Relaxed structures: Y3Pt2Ni

One point defect at a time was put into Y3Pt2Ni: Pt-on-Ni antisite; Y vacancy (next to 2 Ni and 5 Pt); Pt vacancy (next to 2 Ni and 7 Y). The perfect cell has 24 atoms. Its lattice was held, and the atoms relaxed.

Y3Pt2Ni (P21/m), relaxed in PBEsol:
{"group": "P2_1/m", "cell": {"a": 5.487, "b": 4.338, "c": 10.603, "beta": 97.3}, "sites": [["Ni", "2e", 0.2832, 0.25, 0.1387], ["Pt", "2e", 0.146, 0.25, 0.4682], ["Pt", "2e", 0.4337, 0.25, 0.8117], ["Y", "2e", 0.0901, 0.75, 0.2844], ["Y", "2e", 0.2384, 0.75, 0.9541], ["Y", "2e", 0.3894, 0.75, 0.6226]]}

Y3Pt2Ni (P21/m), relaxed in r2SCAN+rVV10:
{"group": "P2_1/m", "cell": {"a": 5.527, "b": 4.339, "c": 10.722, "beta": 97.38}, "sites": [["Ni", "2e", 0.2825, 0.25, 0.1391], ["Pt", "2e", 0.147, 0.25, 0.4675], ["Pt", "2e", 0.4348, 0.25, 0.8113], ["Y", "2e", 0.0895, 0.75, 0.2843], ["Y", "2e", 0.2386, 0.75, 0.9545], ["Y", "2e", 0.3889, 0.75, 0.6223]]}

A neutral Pt-on-Ni antisite in Y3Pt2Ni (P21/m), 24-atom cell, relaxed in r2SCAN:
24
Lattice="-5.5474 4.3502 -0.0155 -5.5474 -4.3502 -0.0155 4.1263 0 10.7112" pbc="T T T"
Y -6.932 1.113 0.474
Y -1.384 1.062 0.489
Ni -4.167 -3.272 1.492
Ni -4.167 1.097 1.492
Pt -8.236 -1.088 2.003
Pt -2.688 -1.088 2.035
Y -5.463 -1.088 3.031
Y -5.46 3.263 3.034
Y -2.701 -3.267 4.036
Y -2.701 1.092 4.036
Pt -5.405 1.083 4.983
Pt 0.143 1.092 4.998
Pt -7.126 -1.088 5.669
Pt -1.579 -1.088 5.669
Y -4.277 -1.088 6.639
Y -4.286 3.263 6.63
Y -1.517 -3.273 7.643
Y -1.517 1.098 7.643
Pt -4.336 1.148 8.639
Pt 1.212 1.027 8.655
Pt -2.686 -1.088 9.247
Ni -2.776 3.263 9.199
Y -5.563 -1.088 10.195
Y -0.007 -1.088 10.232

A neutral Pt-on-Ni antisite in Y3Pt2Ni (P21/m), 24-atom cell, relaxed in PBEsol:
24
Lattice="-5.4874 4.3385 -0.023 -5.4874 -4.3385 -0.023 4.0969 0 10.5344" pbc="T T T"
Y -6.852 1.111 0.462
Y -1.365 1.058 0.485
Ni -4.12 -3.263 1.457
Ni -4.12 1.093 1.457
Pt -8.132 -1.085 1.95
Pt -2.644 -1.085 1.999
Y -5.395 -1.085 2.969
Y -5.389 3.254 2.976
Y -2.667 -3.259 3.96
Y -2.667 1.09 3.96
Pt -5.343 1.081 4.899
Pt 0.144 1.089 4.922
Pt -7.036 -1.085 5.55
Pt -1.549 -1.085 5.562
Y -4.221 -1.085 6.519
Y -4.229 3.254 6.516
Y -1.494 -3.265 7.51
Y -1.494 1.096 7.51
Pt 1.205 1.031 8.515
Pt -4.283 1.139 8.492
Ni -2.737 3.254 9.039
Pt -2.654 -1.085 9.086
Y -5.499 -1.085 10.009
Y 0.005 -1.085 10.056

A neutral Pt-on-Ni antisite in Y3Pt2Ni (P21/m), 24-atom cell, relaxed in r2SCAN+rVV10:
24
Lattice="-5.5266 4.3389 -0.0175 -5.5266 -4.3389 -0.0175 4.115 0 10.6459" pbc="T T T"
Y -6.902 1.111 0.469
Y -1.375 1.058 0.487
Ni -4.154 -3.264 1.48
Ni -4.154 1.094 1.48
Pt -8.199 -1.085 1.985
Pt -2.671 -1.085 2.023
Y -5.439 -1.085 3.008
Y -5.435 3.254 3.012
Y -2.688 -3.259 4.009
Y -2.688 1.089 4.009
Pt -5.381 1.08 4.952
Pt 0.146 1.089 4.969
Pt -7.098 -1.085 5.628
Pt -1.572 -1.085 5.632
Y -4.26 -1.085 6.596
Y -4.269 3.254 6.588
Y -1.511 -3.265 7.595
Y -1.511 1.096 7.595
Pt 1.206 1.026 8.602
Pt -4.32 1.144 8.585
Ni -2.76 3.254 9.14
Pt -2.675 -1.085 9.188
Y -5.543 -1.085 10.128
Y -0.005 -1.085 10.17

A neutral Y vacancy (next to 2 Ni and 5 Pt) in Y3Pt2Ni (P21/m), 24-atom cell, relaxed in r2SCAN:
23
Lattice="-5.5474 4.3502 -0.0155 -5.5474 -4.3502 -0.0155 4.1263 0 10.7112" pbc="T T T"
Y -6.9 0.995 0.538
Y -1.353 1.18 0.554
Ni -4.094 -3.225 1.406
Ni -4.094 1.05 1.406
Pt -2.618 -1.088 1.948
Pt -8.386 -1.088 2.019
Y -5.488 3.263 3.051
Y -2.754 -3.227 4.021
Y -2.754 1.052 4.021
Pt -5.443 1.116 5.025
Pt 0.104 1.059 5.041
Pt -7.12 -1.088 5.609
Pt -1.637 -1.088 5.717
Y -4.29 -1.088 6.614
Y -4.272 3.263 6.611
Y -1.506 -3.299 7.636
Y -1.506 1.124 7.636
Pt -4.244 1.076 8.697
Pt 1.304 1.099 8.712
Ni -2.761 -1.088 9.192
Ni -2.8 3.263 9.27
Y -5.579 -1.088 10.224
Y 0.019 -1.088 10.184

A neutral Y vacancy (next to 2 Ni and 5 Pt) in Y3Pt2Ni (P21/m), 24-atom cell, relaxed in PBEsol:
23
Lattice="-5.4874 4.3385 -0.023 -5.4874 -4.3385 -0.023 4.0969 0 10.5344" pbc="T T T"
Y -6.817 0.988 0.527
Y -1.33 1.181 0.55
Ni -4.042 -3.227 1.37
Ni -4.042 1.058 1.37
Pt -2.583 -1.085 1.894
Pt -8.243 -1.085 2.007
Y -5.41 3.254 2.983
Y -2.726 -3.194 3.948
Y -2.726 1.025 3.948
Pt -5.389 1.105 4.926
Pt 0.098 1.064 4.949
Pt -7.034 -1.085 5.454
Pt -1.597 -1.085 5.631
Y -4.24 -1.085 6.505
Y -4.214 3.254 6.493
Y -1.485 -3.306 7.503
Y -1.485 1.137 7.503
Pt -4.2 1.072 8.551
Pt 1.287 1.097 8.574
Ni -2.719 -1.085 9.013
Ni -2.769 3.254 9.134
Y 0.018 -1.085 10.001
Y -5.5 -1.085 10.053

A neutral Y vacancy (next to 2 Ni and 5 Pt) in Y3Pt2Ni (P21/m), 24-atom cell, relaxed in r2SCAN+rVV10:
23
Lattice="-5.5266 4.3389 -0.0175 -5.5266 -4.3389 -0.0175 4.115 0 10.6459" pbc="T T T"
Y -6.868 0.988 0.538
Y -1.342 1.182 0.555
Ni -4.087 -3.218 1.403
Ni -4.087 1.048 1.403
Pt -2.612 -1.085 1.929
Pt -8.329 -1.085 2.022
Y -5.46 3.254 3.022
Y -2.743 -3.207 3.994
Y -2.743 1.037 3.994
Pt -5.423 1.106 4.979
Pt 0.104 1.064 4.996
Pt -7.094 -1.085 5.547
Pt -1.623 -1.085 5.687
Y -4.274 -1.085 6.572
Y -4.255 3.254 6.566
Y -1.497 -3.3 7.588
Y -1.497 1.13 7.588
Pt -4.228 1.073 8.642
Pt 1.298 1.097 8.659
Ni -2.743 -1.085 9.126
Ni -2.788 3.254 9.221
Y 0.014 -1.085 10.117
Y -5.554 -1.085 10.168

A neutral Pt vacancy (next to 2 Ni and 7 Y) in Y3Pt2Ni (P21/m), 24-atom cell, relaxed in r2SCAN:
23
Lattice="-5.5474 4.3502 -0.0155 -5.5474 -4.3502 -0.0155 4.1263 0 10.7112" pbc="T T T"
Y -6.946 1.084 0.437
Y -1.399 1.091 0.452
Ni -4.23 -3.285 1.494
Ni -4.23 1.11 1.494
Pt -8.218 -1.088 2.008
Y -5.459 -1.088 2.981
Y -5.368 3.263 3.072
Y -2.691 -3.277 4.056
Y -2.691 1.102 4.056
Pt -5.389 1.083 4.962
Pt 0.158 1.092 4.978
Pt -1.587 -1.088 5.64
Pt -7.125 -1.088 5.657
Y -4.28 -1.088 6.635
Y -4.282 3.263 6.644
Y -1.511 -3.257 7.645
Y -1.511 1.082 7.645
Pt -4.283 1.093 8.667
Pt 1.264 1.082 8.682
Ni -2.77 -1.088 9.223
Ni -2.804 3.263 9.239
Y -5.563 -1.088 10.209
Y -0.034 -1.088 10.281

A neutral Pt vacancy (next to 2 Ni and 7 Y) in Y3Pt2Ni (P21/m), 24-atom cell, relaxed in PBEsol:
23
Lattice="-5.4874 4.3385 -0.023 -5.4874 -4.3385 -0.023 4.0969 0 10.5344" pbc="T T T"
Y -6.87 1.088 0.431
Y -1.382 1.081 0.454
Ni -4.179 -3.276 1.453
Ni -4.179 1.107 1.453
Pt -8.108 -1.085 1.957
Y -5.382 -1.085 2.922
Y -5.308 3.254 3.008
Y -2.661 -3.266 3.973
Y -2.661 1.097 3.973
Pt -5.332 1.081 4.88
Pt 0.156 1.088 4.903
Pt -7.031 -1.085 5.534
Pt -1.556 -1.085 5.538
Y -4.223 -1.085 6.524
Y -4.221 3.254 6.526
Y -1.488 -3.249 7.514
Y -1.488 1.079 7.514
Pt -4.234 1.09 8.519
Pt 1.253 1.079 8.542
Ni -2.73 -1.085 9.08
Ni -2.758 3.254 9.073
Y -5.492 -1.085 10.019
Y -0.022 -1.085 10.099

A neutral Pt vacancy (next to 2 Ni and 7 Y) in Y3Pt2Ni (P21/m), 24-atom cell, relaxed in r2SCAN+rVV10:
23
Lattice="-5.5266 4.3389 -0.0175 -5.5266 -4.3389 -0.0175 4.115 0 10.6459" pbc="T T T"
Y -6.92 1.088 0.436
Y -1.394 1.081 0.454
Ni -4.214 -3.275 1.483
Ni -4.214 1.106 1.483
Pt -8.179 -1.085 1.991
Y -5.431 -1.085 2.958
Y -5.35 3.254 3.047
Y -2.679 -3.265 4.024
Y -2.679 1.095 4.024
Pt -5.367 1.08 4.932
Pt 0.16 1.09 4.949
Pt -7.096 -1.085 5.616
Pt -1.579 -1.085 5.606
Y -4.263 -1.085 6.595
Y -4.264 3.254 6.6
Y -1.504 -3.248 7.599
Y -1.504 1.079 7.599
Pt -4.268 1.091 8.611
Pt 1.258 1.079 8.629
Ni -2.755 -1.085 9.168
Ni -2.785 3.254 9.174
Y -5.54 -1.085 10.142
Y -0.032 -1.085 10.218
